Relaxed surfaces of Zr9O2N4 (P-3c1)

Miller indices refer to the conventional cell with roughly a = 5.7 Å, c = 15.7 Å. A slab's termination, or an adsorbate's site, needn't be the most stable one. Unless it was free, the lattice is the bulk crystal's, which may come from another functional.

A (11-23) slab with CO added as an adsorbate (CN32O17Zr72), relaxed in r2SCAN with the first 63 atoms held:
122
Lattice="9.7836 0 0 4.8918 17.8175 0 0 0 24.8886" pbc="T T F"
O 9.782 4.577 6.506
N 6.47 16.441 6.671
N 8.091 10.422 6.901
O 4.879 0.936 7.326
Zr 9.721 2.673 7.267
N 3.276 6.834 7.305
Zr 8.145 8.449 7.301
N 11.421 12.8 7.278
O 4.883 12.969 7.331
Zr 6.518 14.538 7.323
N 8.127 1.055 7.374
Zr 6.521 2.441 7.435
Zr 3.244 2.547 7.449
N 6.513 6.927 7.367
Zr 4.843 8.366 7.388
Zr 11.54 8.47 7.431
Zr 12.955 14.341 7.433
Zr 9.862 14.425 7.418
Zr 4.857 17.314 7.648
Zr 1.636 5.306 7.69
Zr 4.88 5.341 7.69
Zr 8.16 5.333 7.663
Zr 3.213 11.237 7.702
Zr 9.859 11.293 7.683
Zr 6.448 11.351 7.65
Zr 8.143 17.189 7.713
Zr 11.413 17.188 7.722
N 1.62 3.201 8.645
N 8.157 15.099 8.636
O 4.876 3.299 8.727
O 9.805 9.15 8.689
N 3.272 9.253 8.758
N 11.403 15.205 8.759
Zr 1.618 1.216 9.723
Zr 6.58 7.14 9.745
Zr 9.756 7.098 9.747
Zr 8.099 13.108 9.737
Zr 4.885 1.173 9.77
Zr 8.14 1.212 9.759
Zr 3.267 7.109 9.756
N 6.555 11.408 9.839
Zr 4.913 13.087 9.78
Zr 11.446 13.084 9.761
N 8.142 5.477 9.898
O 9.739 11.525 9.917
O 4.89 17.374 9.888
N 1.616 5.609 9.971
N 8.108 17.499 9.978
Zr 9.817 3.97 10.114
Zr 4.903 9.895 10.146
Zr 9.735 15.853 10.148
Zr 6.541 3.929 10.214
Zr 3.208 3.974 10.162
Zr 8.167 9.857 10.177
Zr 11.406 9.889 10.173
Zr 6.561 15.817 10.177
Zr 13.028 15.811 10.22
N 6.515 1.822 11.164
O 9.772 1.953 11.217
O 4.904 7.806 11.172
N 8.161 7.938 11.225
N 13.047 13.725 11.169
N 6.52 13.851 11.22
Zr 1.694 5.781 12.233
Zr 8.127 5.835 12.182
Zr 9.837 11.725 12.237
Zr 3.228 11.759 12.211
Zr 6.542 11.773 12.163
Zr 4.864 17.681 12.232
Zr 8.156 17.674 12.205
Zr 11.401 17.707 12.187
Zr 4.861 5.786 12.296
N 11.458 10.084 12.403
O 9.829 16.017 12.45
N 3.297 4.148 12.456
N 6.536 4.282 12.531
O 4.905 10.21 12.486
Zr 1.658 2.632 12.626
Zr 8.1 2.616 12.643
Zr 6.538 8.56 12.621
Zr 9.791 8.596 12.614
Zr 4.87 14.495 12.602
Zr 8.127 14.49 12.624
Zr 11.468 14.46 12.65
N 13.009 16.163 12.557
Zr 4.959 2.652 12.697
Zr 3.276 8.566 12.655
N 1.616 0.47 13.621
O 4.881 0.509 13.649
N 8.171 12.38 13.626
O 9.795 6.478 13.658
N 3.258 6.591 13.748
N 11.418 12.475 13.753
Zr 9.79 4.426 14.681
Zr 4.92 10.295 14.735
Zr 8.163 10.407 14.664
Zr 11.434 10.397 14.676
Zr 6.565 16.327 14.67
Zr 9.725 16.293 14.692
Zr 3.268 4.441 14.756
Zr 6.512 4.44 14.831
Zr 13.109 16.209 14.751
N 8.256 2.84 14.945
Zr 11.418 7.229 14.921
Zr 3.182 1.329 14.955
Zr 9.856 1.4 14.973
N 1.594 2.936 15.038
Zr 8.157 7.354 14.959
N 6.566 8.746 14.994
Zr 6.62 13.24 14.956
Zr 9.714 13.159 14.966
Zr 6.522 1.329 15.138
Zr 4.964 7.14 15.1
O 9.802 8.842 15.071
Zr 13.071 13.023 15.062
O 4.913 14.606 15.054
N 8.152 14.775 15.109
C 4.799 2.732 15.411
N 11.474 17.108 15.513
N 3.303 11.132 15.754
O 4.798 5.376 15.958
O 5.853 3.009 16.274

A (11-23) slab with CO added as an adsorbate (CN32O17Zr72), relaxed in r2SCAN with the first 63 atoms held:
122
Lattice="9.7836 0 0 4.8918 17.8175 0 0 0 24.8886" pbc="T T F"
O 9.782 4.577 6.506
N 6.47 16.441 6.671
N 8.091 10.422 6.901
O 4.879 0.936 7.326
Zr 9.721 2.673 7.267
N 3.276 6.834 7.305
Zr 8.145 8.449 7.301
N 11.421 12.8 7.278
O 4.883 12.969 7.331
Zr 6.518 14.538 7.323
N 8.127 1.055 7.374
Zr 6.521 2.441 7.435
Zr 3.244 2.547 7.449
N 6.513 6.927 7.367
Zr 4.843 8.366 7.388
Zr 11.54 8.47 7.431
Zr 12.955 14.341 7.433
Zr 9.862 14.425 7.418
Zr 4.857 17.314 7.648
Zr 1.636 5.306 7.69
Zr 4.88 5.341 7.69
Zr 8.16 5.333 7.663
Zr 3.213 11.237 7.702
Zr 9.859 11.293 7.683
Zr 6.448 11.351 7.65
Zr 8.143 17.189 7.713
Zr 11.413 17.188 7.722
N 1.62 3.201 8.645
N 8.157 15.099 8.636
O 4.876 3.299 8.727
O 9.805 9.15 8.689
N 3.272 9.253 8.758
N 11.403 15.205 8.759
Zr 1.618 1.216 9.723
Zr 6.58 7.14 9.745
Zr 9.756 7.098 9.747
Zr 8.099 13.108 9.737
Zr 4.885 1.173 9.77
Zr 8.14 1.212 9.759
Zr 3.267 7.109 9.756
N 6.555 11.408 9.839
Zr 4.913 13.087 9.78
Zr 11.446 13.084 9.761
N 8.142 5.477 9.898
O 9.739 11.525 9.917
O 4.89 17.374 9.888
N 1.616 5.609 9.971
N 8.108 17.499 9.978
Zr 9.817 3.97 10.114
Zr 4.903 9.895 10.146
Zr 9.735 15.853 10.148
Zr 6.541 3.929 10.214
Zr 3.208 3.974 10.162
Zr 8.167 9.857 10.177
Zr 11.406 9.889 10.173
Zr 6.561 15.817 10.177
Zr 13.028 15.811 10.22
N 6.515 1.822 11.164
O 9.772 1.953 11.217
O 4.904 7.806 11.172
N 8.161 7.938 11.225
N 13.047 13.725 11.169
N 6.52 13.851 11.22
Zr 1.685 5.795 12.227
Zr 8.142 5.839 12.166
Zr 9.829 11.726 12.237
Zr 6.529 11.753 12.153
Zr 13.007 11.759 12.196
Zr 4.897 17.693 12.224
Zr 8.156 17.695 12.213
Zr 4.859 5.804 12.277
N 3.273 4.172 12.415
N 11.464 10.06 12.4
Zr 11.417 17.748 12.378
N 6.532 4.308 12.478
O 4.878 10.199 12.505
O 9.86 16.06 12.513
N 13.032 16.175 12.533
Zr 8.1 2.649 12.635
Zr 1.613 2.67 12.635
Zr 4.924 2.692 12.638
Zr 6.536 8.543 12.624
Zr 9.793 8.589 12.618
Zr 4.871 14.462 12.617
Zr 8.14 14.473 12.627
Zr 3.271 8.538 12.659
Zr 11.495 14.458 12.659
N 1.621 0.526 13.61
N 8.148 12.332 13.611
O 4.759 0.701 13.659
O 9.804 6.477 13.654
N 3.27 6.565 13.748
N 11.42 12.425 13.705
Zr 8.156 10.388 14.637
Zr 6.56 16.351 14.643
Zr 3.261 4.464 14.7
Zr 6.531 4.505 14.709
Zr 9.798 4.456 14.706
Zr 4.963 10.279 14.731
Zr 11.426 10.406 14.665
Zr 13.179 16.222 14.726
Zr 9.687 16.27 14.734
Zr 11.433 7.23 14.943
Zr 6.623 13.23 14.931
Zr 3.114 1.307 14.965
Zr 9.814 1.426 14.973
N 8.166 2.896 15.034
Zr 8.151 7.327 14.956
N 6.543 8.705 15.022
Zr 9.766 13.235 14.995
O 4.987 14.59 14.973
N 8.094 14.766 15.035
N 11.522 17.341 14.971
Zr 6.479 1.477 15.097
N 1.599 2.946 15.075
Zr 4.944 7.109 15.145
O 9.804 8.828 15.059
Zr 12.909 13.154 15.174
N 3.35 11.156 15.622
C 11.256 14.562 15.778
O 4.888 5.203 15.887
O 12.404 14.979 16.342
